Relaxed structures from a DFT study of interstitial H in amorphous In-Ga-Zn oxide (In:Ga:Zn = 1:1:2)

They can include metastable forms and reference structures, such as a clean host or a free molecule. Learned potentials proposed many of the starting structures, and made any amorphous part.

A periodic cell (Ga18HIn18O90Zn36, charge +1), relaxed in r2SCAN:
163
Lattice="12.8108 0 0 0 12.8108 0 0 0 12.8108" pbc="T T T"
O 10.663 0.218 0.109
Ga 1.512 0.165 0.24
Zn 0.271 4.173 0.151
O 6.811 5.214 0.285
O 11.947 5.797 0.25
Ga 3.239 3.244 0.43
O 2.061 4.662 0.525
Zn 7.323 7.115 0.566
O 3.865 9.114 0.631
O 8.746 10.341 0.633
O 2.472 1.631 0.674
Ga 9.148 12.152 0.747
Zn 1.896 8.718 0.754
O 5.092 0.485 0.926
In 4.387 11.299 0.858
Ga 6.824 0.889 0.974
O 12.05 2.703 0.997
O 4.404 5.995 1.315
Ga 11.477 9.917 1.449
Ga 10.474 3.567 1.519
O 7.154 2.643 1.599
Ga 2.629 5.872 1.831
O 0.587 12.635 1.783
O 4.267 3.176 2.018
In 5.866 4.473 1.998
O 10.879 8.239 1.964
Zn 11.601 6.384 2.072
O 1.677 7.405 2.101
Zn 4.995 8.559 2.131
O 0.47 9.715 2.105
Zn 7.545 9.995 2.122
O 7.989 12.755 2.105
In 11.593 0.776 2.154
Zn 3.681 1.109 2.215
O 7.003 8.027 2.204
O 10.721 11.453 2.253
O 9.931 2.06 2.394
O 5.724 10.507 2.463
O 10.312 5.009 2.602
O 3.392 11.928 2.611
In 1.483 11.304 3.109
In 8.18 1.749 3.387
O 2.312 4.964 3.377
O 7.035 5.266 3.478
Ga 0.522 8.293 3.464
Zn 9.886 8.388 3.553
Zn 5.111 11.839 3.719
Zn 3.386 3.505 3.766
O 12.632 6.514 3.846
O 4.713 7.784 3.854
Zn 9.86 11.465 3.95
O 3.073 1.617 4.037
Zn 9.051 5.035 4.034
O 8.692 9.873 4.029
O 12.043 0.954 4.215
In 6.737 7.216 4.236
O 6.154 0.69 4.332
O 1.928 9.16 4.413
O 9.237 6.931 4.643
O 11.821 8.846 4.61
O 9 0.311 4.733
Ga 1.111 5.37 4.722
In 1.142 1.415 4.881
O 8.316 3.333 4.9
O 0.495 3.588 4.895
Ga 3.317 8.012 4.971
O 1.377 12.049 4.998
O 4.765 3.592 5.197
Zn 6.607 4.2 5.183
Zn 4.614 1.631 5.362
O 4.308 11.399 5.469
Ga 7.385 0.135 5.645
Zn 10.825 0.469 5.632
O 2.667 6.395 5.581
In 11.247 6.814 5.642
Ga 8.288 9.866 5.842
O 10.619 11.282 5.781
O 6.869 8.614 5.862
O 6.071 5.898 6.026
H 4.452 12.186 6.108
Zn 4.194 5.195 6.219
Ga 11.694 9.864 6.18
In 2.312 10.632 6.185
O 7.157 11.271 6.304
O 0.234 5.825 6.442
Zn 5.439 10.022 6.362
In 12.009 3.749 6.468
O 10.368 5.05 6.515
O 3.684 9.007 6.512
O 1.764 1.877 6.771
Zn 8.81 2.745 6.78
O 10.698 2.02 6.86
O 4.553 0.601 6.986
O 7.457 1.368 6.967
O 11.076 8.309 7.116
O 0.376 10.346 7.128
Zn 6.819 7.18 7.253
Zn 1.77 6.546 7.415
O 8.895 9.756 7.598
Zn 2.806 0.731 7.874
O 3.133 4.966 7.875
Zn 2.085 3.344 7.98
Zn 9.453 5.371 8.187
O 2.47 11.618 8.233
O 5.391 10.412 8.315
In 6.024 0.967 8.418
O 12.782 3.383 8.383
O 8.352 3.793 8.422
O 8.489 7.039 8.441
Ga 9.83 8.41 8.473
Zn 4.066 8.731 8.536
Zn 11.439 1.576 8.583
Ga 0.622 11.412 8.606
O 5.526 7.431 8.678
O 2.348 7.786 8.708
In 7.425 10.687 8.731
O 12.676 0.208 9.034
O 5.419 2.87 8.97
Zn 4.4 5.831 9.099
O 2.547 2.021 9.422
Zn 4.109 11.405 9.431
O 7.412 12.59 9.513
Ga 6.86 3.77 9.578
In 12.476 4.756 9.88
O 10.38 5.058 10.027
O 4.789 0.279 10.136
O 10.572 8.456 10.14
Zn 0.897 1.608 10.231
O 6.19 5.373 10.182
O 0.231 6.65 10.18
In 7.129 7.321 10.203
O 7.71 9.316 10.243
O 0.323 10.52 10.2
O 10.436 1.653 10.288
Zn 9.484 3.321 10.313
Zn 4.189 2.252 10.424
Ga 1.972 7.225 10.427
O 3.718 9.657 10.395
Zn 8.953 0.376 10.626
O 9.81 11.418 10.613
O 3.407 6.176 10.768
O 7.704 2.847 10.93
Zn 12.36 8.621 10.856
O 0.068 3.23 11.202
Zn 2.018 10.303 11.178
Zn 6.269 12.33 11.218
In 11.707 11.77 11.295
In 9.339 9.529 11.571
O 0.284 0.487 11.722
O 1.386 8.48 11.716
Ga 4.859 9.167 11.785
O 4.428 3.487 11.889
O 5.845 7.629 11.912
Zn 11.515 1.899 12.029
In 4.924 5.601 12.042
In 10.214 5.934 11.985
O 8.687 7.308 11.972
O 5.711 10.75 12.13
O 7.791 0.243 12.305
O 11.485 9.907 12.413
O 2.506 11.512 12.58
Zn 7.776 3.559 12.697
O 9.691 3.966 12.661

A periodic cell (Ga18HIn18O90Zn36, charge +1), relaxed in HSE06:
163
Lattice="12.8108 0 0 0 12.8108 0 0 0 12.8108" pbc="T T T"
O 10.667 0.203 0.119
Zn 0.255 4.166 0.149
Ga 1.51 0.169 0.221
O 6.799 5.212 0.29
O 11.918 5.783 0.252
Ga 3.236 3.25 0.428
O 2.042 4.645 0.545
O 2.483 1.627 0.645
Zn 7.306 7.119 0.562
O 3.86 9.128 0.626
O 8.743 10.342 0.623
Ga 9.147 12.148 0.746
Zn 1.896 8.706 0.751
In 4.379 11.311 0.843
O 5.104 0.476 0.937
Ga 6.83 0.883 0.986
O 12.042 2.689 0.995
O 4.387 5.957 1.302
Ga 10.475 3.551 1.527
Ga 11.485 9.913 1.467
O 7.155 2.635 1.612
Ga 2.617 5.862 1.836
O 0.585 12.635 1.761
O 4.268 3.176 2.01
In 5.86 4.466 1.989
O 10.896 8.243 1.989
Zn 11.59 6.378 2.08
O 1.673 7.399 2.096
Zn 4.991 8.617 2.145
O 0.479 9.724 2.121
Zn 7.554 9.986 2.131
O 8.003 12.762 2.103
In 11.6 0.77 2.156
Zn 3.668 1.109 2.199
O 6.985 8.027 2.212
O 10.731 11.446 2.264
O 9.942 2.047 2.405
O 5.729 10.527 2.447
O 10.31 4.993 2.598
O 3.385 11.92 2.594
In 1.477 11.325 3.098
In 8.196 1.748 3.39
O 2.308 4.962 3.386
O 7.014 5.278 3.467
Ga 0.519 8.297 3.47
Zn 9.919 8.387 3.593
Zn 5.101 11.846 3.711
Zn 3.384 3.499 3.755
O 4.679 7.808 3.848
O 12.636 6.525 3.85
O 3.062 1.614 4.023
Zn 9.047 5.052 4.027
O 8.706 9.869 4.037
Zn 9.873 11.459 3.968
O 12.072 0.954 4.203
In 6.665 7.206 4.224
O 6.159 0.691 4.333
O 1.917 9.156 4.424
O 11.829 8.847 4.63
O 9.001 0.316 4.734
Ga 1.099 5.372 4.72
O 9.301 6.914 4.666
In 1.149 1.423 4.89
O 8.307 3.338 4.891
O 0.484 3.596 4.916
Ga 3.296 8.018 4.982
O 1.389 12.052 4.983
O 4.762 3.588 5.186
Zn 6.597 4.203 5.165
Zn 4.604 1.628 5.359
O 4.298 11.408 5.466
Ga 7.385 0.133 5.64
Zn 10.839 0.489 5.616
O 2.672 6.394 5.578
In 11.259 6.818 5.673
O 6.851 8.597 5.837
Ga 8.252 9.849 5.829
O 10.656 11.306 5.783
O 6.065 5.903 6.009
H 4.45 12.186 6.101
Zn 4.19 5.185 6.21
Ga 11.7 9.874 6.188
In 2.3 10.642 6.18
O 7.141 11.263 6.271
O 0.241 5.842 6.435
Zn 5.425 10.033 6.362
In 12.017 3.765 6.49
O 3.667 9.024 6.512
O 10.399 5.061 6.564
O 1.814 1.896 6.749
Zn 8.809 2.743 6.777
O 10.706 2.033 6.856
O 4.573 0.599 6.988
O 7.476 1.347 6.975
O 11.069 8.328 7.123
O 0.382 10.36 7.132
Zn 6.817 7.175 7.246
Zn 1.786 6.536 7.411
O 8.866 9.75 7.58
Zn 2.819 0.741 7.873
O 3.151 4.967 7.874
Zn 2.089 3.347 7.992
Zn 9.451 5.374 8.21
O 2.475 11.624 8.226
O 5.405 10.403 8.312
In 6.039 0.964 8.414
O 12.807 3.42 8.386
O 8.347 3.796 8.426
O 8.485 7.045 8.447
Ga 9.817 8.423 8.472
Zn 4.064 8.727 8.536
Zn 11.414 1.546 8.574
Ga 0.629 11.427 8.607
O 5.533 7.432 8.678
O 2.359 7.765 8.718
In 7.42 10.671 8.734
O 12.728 0.25 8.97
O 5.442 2.856 8.972
Zn 4.388 5.847 9.114
O 2.554 2.022 9.426
Zn 4.117 11.406 9.413
O 7.418 12.568 9.503
Ga 6.858 3.781 9.581
In 12.46 4.754 9.894
O 4.809 0.275 10.12
O 10.376 5.048 10.054
O 10.568 8.481 10.131
Zn 0.888 1.615 10.211
O 6.192 5.384 10.183
O 0.238 6.633 10.184
In 7.123 7.328 10.2
O 7.73 9.307 10.238
O 0.318 10.545 10.202
O 10.426 1.644 10.278
Zn 9.47 3.306 10.302
Zn 4.2 2.251 10.417
Ga 1.969 7.216 10.431
O 3.722 9.665 10.39
Zn 8.96 0.345 10.626
O 9.835 11.406 10.637
O 3.407 6.182 10.787
Zn 12.359 8.616 10.839
O 7.695 2.867 10.934
O 0.054 3.228 11.197
Zn 2.019 10.299 11.171
Zn 6.275 12.334 11.219
In 11.711 11.739 11.349
In 9.344 9.522 11.573
O 0.277 0.471 11.703
O 1.385 8.481 11.706
Ga 4.85 9.171 11.786
O 4.413 3.498 11.884
O 5.84 7.635 11.903
Zn 11.519 1.882 12.024
In 4.925 5.599 12.042
In 10.185 5.901 12.009
O 8.692 7.297 11.979
O 5.694 10.755 12.122
O 7.791 0.246 12.31
O 11.49 9.894 12.434
O 2.508 11.522 12.564
Zn 7.769 3.555 12.706
O 9.68 3.95 12.681

A periodic cell (Ga18HIn18O90Zn36, charge +1), relaxed in r2SCAN:
163
Lattice="12.8108 0 0 0 12.8108 0 0 0 12.8108" pbc="T T T"
O 10.595 0.202 0.002
Ga 1.485 0.153 0.126
Zn 0.281 4.248 0.213
O 6.788 5.181 0.276
O 11.968 5.845 0.313
Ga 3.251 3.202 0.533
Zn 7.392 7.053 0.543
O 3.84 9.042 0.507
O 8.694 10.325 0.622
O 2.453 1.59 0.7
O 2.086 4.634 0.67
Zn 1.904 8.598 0.736
Ga 9.106 12.124 0.744
In 4.334 11.247 0.767
O 5.056 0.44 0.949
O 12.044 2.7 0.98
Ga 6.783 0.844 1.092
O 4.436 6.063 1.395
Ga 11.479 9.907 1.383
Ga 10.475 3.572 1.528
O 7.132 2.64 1.593
O 0.519 12.554 1.626
O 10.842 8.238 1.893
In 11.542 0.737 2.007
In 5.894 4.475 2.025
Ga 2.688 5.804 1.986
Zn 4.956 8.264 1.977
O 4.287 3.168 2.114
Zn 11.55 6.404 2.121
O 0.459 9.619 2.059
Zn 7.514 9.909 2.124
Zn 3.656 1.007 2.243
O 1.805 7.387 2.2
O 6.989 7.927 2.161
O 10.721 11.443 2.201
O 8.012 12.73 2.16
O 5.641 10.346 2.277
O 9.902 2.059 2.376
O 3.302 11.813 2.527
O 10.348 4.973 2.668
In 1.378 11.264 3.017
In 8.135 1.829 3.39
O 2.45 4.875 3.544
O 7.025 5.271 3.523
Ga 0.612 8.253 3.493
Zn 9.856 8.44 3.484
Zn 4.811 11.143 3.703
O 8.588 9.849 3.836
Zn 9.719 11.478 3.835
O 12.7 6.443 3.853
O 4.78 7.903 3.896
Zn 3.593 3.407 3.969
O 12.035 0.924 4.051
O 3.053 1.552 4.073
Zn 9.045 5.044 4.069
O 6.279 0.973 4.311
In 6.851 7.316 4.257
O 1.98 9.27 4.401
O 9.296 6.948 4.584
O 11.901 8.762 4.587
O 9.048 0.352 4.694
In 1.089 1.383 4.817
Ga 1.141 5.298 4.756
O 1.324 12.076 4.874
O 8.329 3.364 4.962
O 0.551 3.486 5.027
Ga 3.392 8.203 5.008
Zn 4.516 0.828 5.213
Zn 6.606 4.229 5.236
Zn 10.734 0.92 5.37
O 4.287 11.626 5.407
O 4.748 3.744 5.485
Ga 7.401 0.213 5.578
O 2.685 6.594 5.587
In 11.272 6.814 5.599
O 10.24 10.837 5.672
Ga 8.472 9.986 5.839
O 7.046 8.71 5.86
Zn 4.341 5.634 6.037
O 6.241 6.044 6.019
O 7.199 11.309 6.014
Ga 11.655 9.784 6.136
In 2.35 10.82 6.145
In 11.958 3.779 6.522
O 10.375 5.118 6.516
O 0.288 5.733 6.458
Zn 5.518 10.408 6.49
O 3.813 9.234 6.564
Zn 8.685 2.72 6.847
O 1.084 1.298 6.931
O 10.596 2.078 6.863
O 7.399 1.288 7.038
O 0.352 10.381 6.981
O 4.253 1.263 7.09
O 11.065 8.265 7.122
Zn 6.874 7.4 7.266
H 0.851 2.114 7.414
Zn 4.205 3.213 7.426
Zn 1.871 6.345 7.418
O 8.84 9.805 7.737
O 3.506 5.012 7.759
Zn 2.623 0.786 8.054
Zn 9.423 5.411 8.166
O 2.399 11.641 8.244
O 5.654 11.216 8.3
In 5.907 0.733 8.392
O 12.566 3.179 8.426
O 8.322 3.835 8.423
O 8.493 7.071 8.479
Ga 9.83 8.439 8.482
Zn 3.921 8.652 8.471
Ga 0.525 11.332 8.54
Zn 11.391 1.484 8.581
O 5.556 7.607 8.696
O 2.281 7.66 8.695
O 5.436 2.814 8.97
In 7.71 10.891 9.044
O 12.162 12.628 9.035
Zn 4.497 5.938 9.111
O 2.555 2.095 9.449
Zn 4.093 11.419 9.499
Ga 6.856 3.761 9.588
O 7.431 0.012 9.673
In 12.477 4.722 9.753
O 10.39 5.077 9.991
O 0.336 10.429 10.149
O 4.708 0.327 10.217
O 6.186 5.385 10.153
O 0.192 6.579 10.245
In 7.164 7.326 10.216
O 10.564 8.452 10.154
O 10.432 1.707 10.326
Zn 9.484 3.368 10.283
O 3.744 9.621 10.25
Zn 1.03 1.936 10.428
Ga 1.93 7.146 10.44
O 7.623 9.335 10.379
Zn 4.171 2.239 10.497
O 9.628 11.405 10.565
Zn 8.941 0.517 10.79
O 3.434 6.197 10.769
O 7.718 2.874 10.939
Zn 12.347 8.653 10.865
In 11.629 11.821 11.049
Zn 2.02 10.247 11.117
O 0.053 3.381 11.27
Zn 6.223 12.447 11.282
O 0.27 0.56 11.6
In 9.336 9.502 11.611
O 1.382 8.441 11.701
Ga 4.882 9.136 11.69
In 10.302 5.944 11.947
O 5.853 7.596 11.911
Zn 11.511 1.942 12.007
O 4.4 3.489 11.956
O 8.722 7.265 11.955
O 5.621 10.776 12.002
In 4.915 5.595 12.066
O 11.461 9.973 12.346
O 7.74 0.27 12.398
O 2.513 11.536 12.431
Zn 7.798 3.538 12.718
O 9.7 4.011 12.681

A periodic cell (Ga18HIn18O90Zn36, charge +1), relaxed in HSE06:
163
Lattice="12.8108 0 0 0 12.8108 0 0 0 12.8108" pbc="T T T"
O 10.592 0.196 0.011
Ga 1.485 0.148 0.13
Zn 0.258 4.238 0.228
O 6.771 5.178 0.277
O 11.933 5.83 0.301
Ga 3.241 3.212 0.537
Zn 7.367 7.057 0.529
O 3.836 9.055 0.5
O 8.695 10.331 0.604
O 2.465 1.587 0.675
O 2.059 4.617 0.705
Zn 1.904 8.588 0.729
Ga 9.108 12.123 0.748
In 4.327 11.259 0.753
O 5.066 0.43 0.967
O 12.026 2.681 0.987
Ga 6.787 0.84 1.106
O 4.423 6.033 1.385
Ga 11.487 9.903 1.386
Ga 10.461 3.539 1.538
O 7.125 2.632 1.612
O 0.525 12.565 1.634
O 10.859 8.243 1.905
In 11.541 0.725 2.009
In 5.884 4.472 2.015
Ga 2.682 5.801 1.993
Zn 4.96 8.325 1.988
O 4.282 3.174 2.112
Zn 11.534 6.395 2.12
O 0.465 9.626 2.07
Zn 7.518 9.912 2.122
Zn 3.639 1.011 2.232
O 1.808 7.388 2.199
O 6.978 7.927 2.156
O 10.734 11.439 2.201
O 8.014 12.727 2.163
O 5.638 10.363 2.26
O 9.898 2.035 2.398
O 3.287 11.812 2.505
O 10.345 4.948 2.652
In 1.374 11.271 3.011
In 8.131 1.814 3.403
O 7.014 5.271 3.506
Ga 0.621 8.255 3.498
Zn 9.863 8.428 3.494
O 2.452 4.89 3.563
Zn 4.797 11.171 3.679
O 12.702 6.446 3.837
O 8.603 9.847 3.808
Zn 9.727 11.466 3.837
O 4.782 7.947 3.9
O 12.041 0.928 4.043
Zn 3.58 3.405 3.962
Zn 9.045 5.038 4.049
O 3.037 1.554 4.072
In 6.816 7.3 4.235
O 6.294 0.972 4.336
O 1.986 9.278 4.404
O 9.382 6.909 4.572
O 11.931 8.748 4.613
O 9.05 0.34 4.702
Ga 1.106 5.28 4.731
In 1.079 1.384 4.814
O 1.312 12.078 4.859
O 8.323 3.359 4.959
O 0.516 3.48 5.022
Ga 3.4 8.227 5.021
Zn 4.514 0.855 5.221
Zn 6.601 4.233 5.22
Zn 10.728 0.962 5.346
O 4.246 11.655 5.38
O 4.747 3.728 5.474
Ga 7.41 0.185 5.586
O 2.718 6.622 5.59
In 11.287 6.813 5.614
O 10.227 10.795 5.667
O 7.157 8.62 5.82
Ga 8.467 9.963 5.823
O 7.162 11.265 5.939
Zn 4.335 5.619 6.029
O 6.23 6.035 5.999
Ga 11.654 9.773 6.145
In 2.323 10.831 6.134
O 0.309 5.734 6.432
In 11.972 3.789 6.546
Zn 5.454 10.517 6.509
O 10.419 5.135 6.575
O 3.812 9.28 6.566
O 1.111 1.325 6.919
O 10.607 2.091 6.858
Zn 8.684 2.709 6.851
O 0.342 10.401 6.981
O 7.433 1.239 7.056
O 4.283 1.261 7.108
O 11.057 8.268 7.131
Zn 6.887 7.377 7.253
H 0.859 2.124 7.411
Zn 4.225 3.216 7.422
Zn 1.893 6.345 7.397
O 8.818 9.818 7.739
O 3.522 5.01 7.758
Zn 2.636 0.797 8.048
Zn 9.43 5.415 8.197
O 2.399 11.651 8.232
O 5.671 11.25 8.312
In 5.933 0.755 8.417
O 12.569 3.191 8.439
O 8.315 3.839 8.423
O 8.495 7.076 8.498
Ga 9.815 8.455 8.48
Zn 3.926 8.661 8.466
Ga 0.533 11.34 8.542
Zn 11.388 1.483 8.579
O 2.307 7.645 8.692
O 5.565 7.614 8.68
O 5.449 2.825 8.97
O 12.183 12.639 9.044
Zn 4.49 5.955 9.116
In 7.706 10.885 9.055
O 2.551 2.074 9.468
Zn 4.102 11.441 9.508
Ga 6.851 3.788 9.589
O 7.447 12.805 9.685
In 12.454 4.706 9.79
O 10.382 5.06 10.029
O 10.56 8.482 10.144
O 0.341 10.432 10.144
O 4.732 0.345 10.22
O 6.187 5.407 10.152
O 0.21 6.558 10.204
In 7.156 7.345 10.209
O 3.75 9.639 10.244
O 10.427 1.706 10.324
Zn 9.461 3.348 10.277
Zn 1.021 1.924 10.435
Ga 1.932 7.135 10.427
O 7.637 9.34 10.387
Zn 4.17 2.252 10.494
O 9.658 11.4 10.573
Zn 8.963 0.485 10.802
O 3.435 6.2 10.778
Zn 12.346 8.648 10.85
O 7.696 2.898 10.938
In 11.646 11.806 11.05
Zn 2.019 10.234 11.117
O 0.052 3.367 11.282
Zn 6.236 12.457 11.293
O 0.265 0.541 11.607
In 9.35 9.506 11.609
O 1.383 8.426 11.688
Ga 4.874 9.145 11.689
O 5.843 7.605 11.895
Zn 11.508 1.922 12.01
O 4.379 3.508 11.958
In 10.251 5.902 11.981
O 8.719 7.258 11.954
O 5.603 10.786 11.992
In 4.911 5.6 12.065
O 7.744 0.282 12.411
O 11.472 9.973 12.35
O 2.51 11.537 12.424
Zn 7.776 3.526 12.726
O 9.677 3.982 12.703

A periodic cell (Ga18HIn18O90Zn36, charge +1), relaxed in r2SCAN:
163
Lattice="12.8108 0 0 0 12.8108 0 0 0 12.8108" pbc="T T T"
Ga 1.474 0.209 0.038
Zn 0.284 4.274 0.311
O 6.826 5.183 0.261
O 11.945 5.855 0.358
Ga 3.254 3.226 0.53
Zn 7.36 7.087 0.532
O 3.857 9.072 0.491
O 8.708 10.285 0.645
O 2.46 1.612 0.663
Zn 1.912 8.559 0.729
Ga 9.05 12.092 0.705
O 2.089 4.644 0.758
In 4.356 11.261 0.756
O 5.063 0.449 0.968
O 12.063 2.65 1.009
Ga 6.786 0.837 1.153
O 4.485 6.037 1.403
Ga 11.444 9.837 1.373
O 7.19 2.622 1.628
Ga 10.495 3.516 1.56
O 0.562 12.59 1.598
In 11.519 0.623 1.912
O 10.767 8.212 1.93
In 5.933 4.435 2
Ga 2.756 5.816 2.039
Zn 4.979 8.387 1.976
O 0.451 9.562 2.008
O 4.304 3.163 2.103
Zn 3.617 0.997 2.211
Zn 11.503 6.399 2.167
O 1.855 7.387 2.227
O 7.002 7.932 2.182
Zn 7.588 9.874 2.199
O 10.778 11.386 2.238
O 8.046 12.712 2.181
O 5.717 10.399 2.309
O 9.989 2.015 2.466
O 3.316 11.796 2.512
O 10.314 4.94 2.647
In 1.396 11.206 2.934
In 8.208 1.785 3.451
O 7.054 5.204 3.522
Ga 0.653 8.237 3.5
O 2.51 4.914 3.628
Zn 10.034 8.348 3.683
Zn 4.861 11.242 3.705
O 12.69 6.435 3.847
Zn 3.616 3.39 3.944
O 4.755 7.958 3.853
Zn 9.804 11.479 3.889
O 3.023 1.55 4.025
O 8.76 9.805 3.982
O 11.836 0.965 4.121
H 11.423 1.843 4.05
Zn 9.075 4.998 4.102
In 6.714 7.189 4.214
O 6.273 0.987 4.3
O 1.998 9.327 4.367
Ga 0.987 5.107 4.599
O 11.951 8.766 4.573
O 0.247 3.402 4.681
O 9.511 6.802 4.72
O 9.05 0.299 4.774
In 1.067 1.363 4.763
O 1.139 12.062 4.77
O 8.373 3.332 5.005
Ga 3.428 8.302 5.034
Zn 4.513 0.959 5.231
Zn 6.618 4.114 5.254
O 4.177 11.757 5.357
O 4.752 3.663 5.478
Ga 7.369 0.167 5.561
O 2.839 6.72 5.657
O 10.688 11.192 5.689
In 11.385 6.63 5.757
O 7.002 8.508 5.8
Ga 8.22 9.857 5.79
O 7.007 11.228 5.786
Zn 10.768 0.28 5.872
Zn 4.329 5.573 6
O 6.243 5.921 6.005
Ga 11.78 9.798 6.106
In 2.291 10.934 6.098
O 0.477 5.513 6.389
O 3.788 9.374 6.584
Zn 5.329 10.626 6.551
In 12.287 3.415 6.671
O 0.861 1.629 6.775
O 10.7 4.931 6.802
O 10.643 1.883 6.905
Zn 8.788 2.605 6.863
O 7.395 1.212 7.041
O 0.471 10.28 7.037
O 4.163 1.28 7.112
O 11.07 8.296 7.05
Zn 6.841 7.267 7.254
Zn 1.949 6.318 7.365
Zn 4.142 3.202 7.479
O 8.824 9.888 7.581
O 3.53 4.995 7.764
Zn 2.315 1.054 7.88
Zn 9.455 5.376 8.169
O 2.345 11.833 8.197
O 5.658 11.309 8.324
In 5.859 0.768 8.404
O 8.348 3.784 8.414
O 8.513 7.066 8.415
Ga 9.801 8.482 8.381
Zn 3.921 8.675 8.451
Ga 0.547 11.314 8.56
Zn 11.378 1.425 8.67
O 12.481 3.138 8.737
O 2.32 7.626 8.68
O 5.548 7.6 8.678
O 5.435 2.825 8.979
In 7.758 10.949 9.046
O 12.031 12.488 8.964
Zn 4.487 5.944 9.116
O 2.547 2.151 9.441
Zn 3.979 11.538 9.438
Ga 6.869 3.754 9.575
O 7.412 0.052 9.685
In 12.346 4.835 9.84
O 10.548 8.584 10.036
O 10.276 5.131 10.102
O 6.213 5.389 10.138
O 0.162 6.689 10.209
In 7.18 7.324 10.177
O 3.759 9.691 10.211
O 0.365 10.439 10.181
O 4.687 0.356 10.256
Zn 0.928 2.175 10.288
Zn 9.482 3.356 10.254
O 7.652 9.328 10.289
O 10.416 1.696 10.392
Ga 1.938 7.158 10.424
Zn 4.135 2.251 10.504
O 9.57 11.424 10.579
Zn 8.896 0.559 10.825
O 3.43 6.192 10.782
Zn 12.337 8.644 10.806
O 7.716 2.857 10.935
In 11.604 11.812 11.029
Zn 2.041 10.251 11.151
Zn 6.193 12.462 11.28
O 0.028 3.508 11.362
O 0.251 0.615 11.51
Ga 4.891 9.167 11.65
In 9.332 9.49 11.585
O 1.416 8.444 11.698
O 5.861 7.618 11.877
Zn 11.554 1.986 11.998
O 4.405 3.513 11.958
O 8.716 7.299 11.957
O 5.674 10.771 12.023
In 4.937 5.606 12.06
In 10.214 5.894 12.089
O 11.432 9.931 12.328
O 7.708 0.264 12.428
O 2.528 11.581 12.419
Zn 7.796 3.498 12.716
O 9.701 3.931 12.727
O 10.568 0.145 12.806
